Relaxed structures: Ni2Mo3O8

One point defect at a time was put into Ni2Mo3O8: O vacancy (next to 3 Mo); Mo vacancy. The perfect cell has 26 atoms. Its lattice was held, and the atoms relaxed.

Ni2Mo3O8 (P63mc), spin-polarized, relaxed in HSE06:
{"group": "P6_3mc", "cell": {"a": 5.708, "c": 9.959}, "sites": [["Mo", "6c", 0.1452, 0.2904, 0.699], ["Ni", "2b", "1/3", "2/3", 0.437], ["Ni", "2b", "1/3", "2/3", 0.9983], ["O", "2a", 0, 0, 0.059], ["O", "2b", "1/3", "2/3", 0.8003], ["O", "6c", 0.0227, 0.5114, 0.5832], ["O", "6c", 0.1683, 0.3366, 0.3139]]}

Ni2Mo3O8 (P63mc), spin-polarized, relaxed in r2SCAN+rVV10:
{"group": "P6_3mc", "cell": {"a": 5.716, "c": 9.874}, "sites": [["Mo", "6c", 0.1456, 0.2913, 0.6992], ["Ni", "2b", "1/3", "2/3", 0.4361], ["Ni", "2b", "1/3", "2/3", 0.997], ["O", "2a", 0, 0, 0.0565], ["O", "2b", "1/3", "2/3", 0.8013], ["O", "6c", 0.021, 0.5105, 0.5818], ["O", "6c", 0.1696, 0.3392, 0.3164]]}

A neutral O vacancy (next to 3 Mo) in Ni2Mo3O8 (P63mc), 26-atom cell, spin-polarized, relaxed in HSE06:
{"group": "P3m1", "cell": {"a": 5.708, "c": 9.959}, "sites": [["Mo", "3d", 0.1454, 0.2908, 0.6996], ["Mo", "3d", 0.2897, 0.1449, 0.1973], ["Ni", "1b", "1/3", "2/3", 0.4355], ["Ni", "1b", "1/3", "2/3", 0.9992], ["Ni", "1c", "2/3", "1/3", 0.4993], ["Ni", "1c", "2/3", "1/3", 0.9356], ["O", "1a", 0, 0, 0.5595], ["O", "1b", "1/3", "2/3", 0.801], ["O", "1c", "2/3", "1/3", 0.3067], ["O", "3d", 0.0233, 0.5116, 0.5846], ["O", "3d", 0.1673, 0.3347, 0.3123], ["O", "3d", 0.3346, 0.1673, 0.8158], ["O", "3d", 0.5125, 0.025, 0.0809]]}

A neutral O vacancy (next to 3 Mo) in Ni2Mo3O8 (P63mc), 26-atom cell, spin-polarized, relaxed in PBEsol:
{"group": "P3m1", "cell": {"a": 5.705, "c": 9.79}, "sites": [["Mo", "3d", 0.1469, 0.2938, 0.7005], ["Mo", "3d", 0.2953, 0.1477, 0.1965], ["Ni", "1b", "1/3", "2/3", 0.0025], ["Ni", "1b", "1/3", "2/3", 0.4325], ["Ni", "1c", "2/3", "1/3", 0.5022], ["Ni", "1c", "2/3", "1/3", 0.9327], ["O", "1a", 0, 0, 0.5582], ["O", "1b", "1/3", "2/3", 0.8059], ["O", "1c", "2/3", "1/3", 0.3113], ["O", "3d", 0.023, 0.5115, 0.5817], ["O", "3d", 0.1694, 0.3388, 0.3133], ["O", "3d", 0.3394, 0.1697, 0.8184], ["O", "3d", 0.5131, 0.0263, 0.0773]]}

A neutral O vacancy (next to 3 Mo) in Ni2Mo3O8 (P63mc), 26-atom cell, spin-polarized, relaxed in r2SCAN:
{"group": "P3m1", "cell": {"a": 5.726, "c": 9.912}, "sites": [["Mo", "3d", 0.1458, 0.2916, 0.6996], ["Mo", "3d", 0.2908, 0.1454, 0.1973], ["Ni", "1b", "1/3", "2/3", 0.4344], ["Ni", "1b", "1/3", "2/3", 0.998], ["Ni", "1c", "2/3", "1/3", 0.4984], ["Ni", "1c", "2/3", "1/3", 0.9345], ["O", "1a", 0, 0, 0.5577], ["O", "1b", "1/3", "2/3", 0.8019], ["O", "1c", "2/3", "1/3", 0.3077], ["O", "3d", 0.0219, 0.511, 0.5832], ["O", "3d", 0.1683, 0.3365, 0.3141], ["O", "3d", 0.3368, 0.1684, 0.8178], ["O", "3d", 0.5118, 0.0236, 0.0799]]}

A neutral O vacancy (next to 3 Mo) in Ni2Mo3O8 (P63mc), 26-atom cell, spin-polarized, relaxed in r2SCAN+rVV10:
{"group": "P3m1", "cell": {"a": 5.716, "c": 9.874}, "sites": [["Mo", "3d", 0.1458, 0.2917, 0.6995], ["Mo", "3d", 0.291, 0.1455, 0.1972], ["Ni", "1b", "1/3", "2/3", 0.4345], ["Ni", "1b", "1/3", "2/3", 0.9977], ["Ni", "1c", "2/3", "1/3", 0.4982], ["Ni", "1c", "2/3", "1/3", 0.9345], ["O", "1a", 0, 0, 0.5569], ["O", "1b", "1/3", "2/3", 0.8018], ["O", "1c", "2/3", "1/3", 0.3075], ["O", "3d", 0.0216, 0.5108, 0.583], ["O", "3d", 0.1683, 0.3367, 0.3147], ["O", "3d", 0.3369, 0.1684, 0.8183], ["O", "3d", 0.5116, 0.0233, 0.0797]]}

A neutral Mo vacancy in Ni2Mo3O8 (P63mc), 26-atom cell, spin-polarized, relaxed in HSE06:
25
Lattice="5.708 0 0 -2.854 4.9433 0 0 0 9.959" pbc="T T T"
Ni 0.043 3.258 0.021
O -2.794 4.93 0.588
O 2.899 0.123 0.787
O 4.196 2.393 0.789
O 1.553 2.418 0.88
Mo 1.306 0.695 1.987
Mo 4.522 0.705 1.977
Mo 2.918 3.496 1.989
O 2.926 1.631 3.027
O 0.06 1.653 3.108
O -1.36 4.1 3.133
O 1.473 4.104 3.115
Ni 0.057 3.304 4.332
Ni 2.967 1.67 5.003
O -1.073 2.302 5.62
O 0.27 4.803 5.631
O 1.357 2.53 5.937
O -2.761 4.796 6.059
Mo 0.055 1.366 6.836
Mo 1.092 4.127 7.193
O 4.138 0.937 7.863
O -0.317 3.467 8.009
O 1.174 1.158 8.179
O 2.326 3.406 8.209
Ni 2.74 1.752 9.3

A neutral Mo vacancy in Ni2Mo3O8 (P63mc), 26-atom cell, spin-polarized, relaxed in PBEsol:
25
Lattice="5.705 0 0 -2.8525 4.9407 0 0 0 9.7902" pbc="T T T"
O 5.641 0.044 0.59
O 2.796 0.163 0.784
O 1.446 2.468 0.806
O 4.116 2.453 0.78
Mo 1.206 0.771 1.973
Mo 4.377 0.773 1.98
Mo 2.793 3.523 1.972
O 2.803 1.683 3.018
O -0.049 1.759 3.089
O -1.452 4.14 3.101
O 1.312 4.117 3.094
Ni 0.017 3.284 4.267
Ni 3.04 1.549 5.027
O -1.098 2.385 5.447
O 0.23 4.692 5.472
O 1.475 2.413 5.705
O -2.813 4.891 5.879
Mo 0.12 1.514 6.915
Mo 1.511 4.088 6.957
O 4.187 0.873 7.829
O -0.047 3.279 7.877
O 1.363 1.003 8.041
O 2.618 3.251 8.036
Ni 2.794 1.688 9.127
Ni -0.077 3.346 9.741

A neutral Mo vacancy in Ni2Mo3O8 (P63mc), 26-atom cell, spin-polarized, relaxed in r2SCAN:
25
Lattice="5.7256 0 0 -2.8628 4.9586 0 0 0 9.9121" pbc="T T T"
O 0.002 0.014 0.576
O 2.852 0.141 0.788
O 4.162 2.432 0.794
O 1.49 2.459 0.827
Mo 1.252 0.733 1.985
Mo 4.473 0.737 1.981
Mo 2.864 3.53 1.987
O 2.878 1.66 3.045
O 0 1.704 3.116
O -1.415 4.137 3.145
O 1.403 4.134 3.12
Ni 0.009 3.333 4.321
Ni 3.002 1.639 5.009
O -1.107 2.333 5.615
O 0.272 4.798 5.619
O 1.396 2.482 5.814
O 2.9 4.835 6.012
Mo 0.142 1.433 6.816
Mo 1.271 4.16 7.152
O 4.208 0.89 7.923
O -0.129 3.31 7.955
O 1.305 1.072 8.111
O 2.514 3.338 8.116
Ni 2.758 1.742 9.241
Ni -0.056 3.321 9.901

A neutral Mo vacancy in Ni2Mo3O8 (P63mc), 26-atom cell, spin-polarized, relaxed in r2SCAN+rVV10:
25
Lattice="5.7163 0 0 -2.8582 4.9505 0 0 0 9.8744" pbc="T T T"
O 0 0.019 0.568
O 2.849 0.145 0.785
O 4.156 2.432 0.79
O 1.487 2.458 0.819
Mo 1.25 0.737 1.979
Mo 4.464 0.74 1.977
Mo 2.857 3.528 1.981
O 2.871 1.662 3.04
O 0 1.708 3.111
O -1.413 4.134 3.14
O 1.399 4.132 3.116
Ni 0.007 3.332 4.308
Ni 2.994 1.648 4.998
O -1.104 2.331 5.596
O 0.262 4.799 5.603
O 1.387 2.483 5.786
O 2.898 4.816 5.967
Mo 0.138 1.412 6.791
Mo 1.265 4.138 7.12
O 4.211 0.882 7.894
O -0.134 3.294 7.931
O 1.317 1.054 8.072
O 2.518 3.327 8.081
Ni 2.763 1.734 9.202
Ni -0.057 3.322 9.863
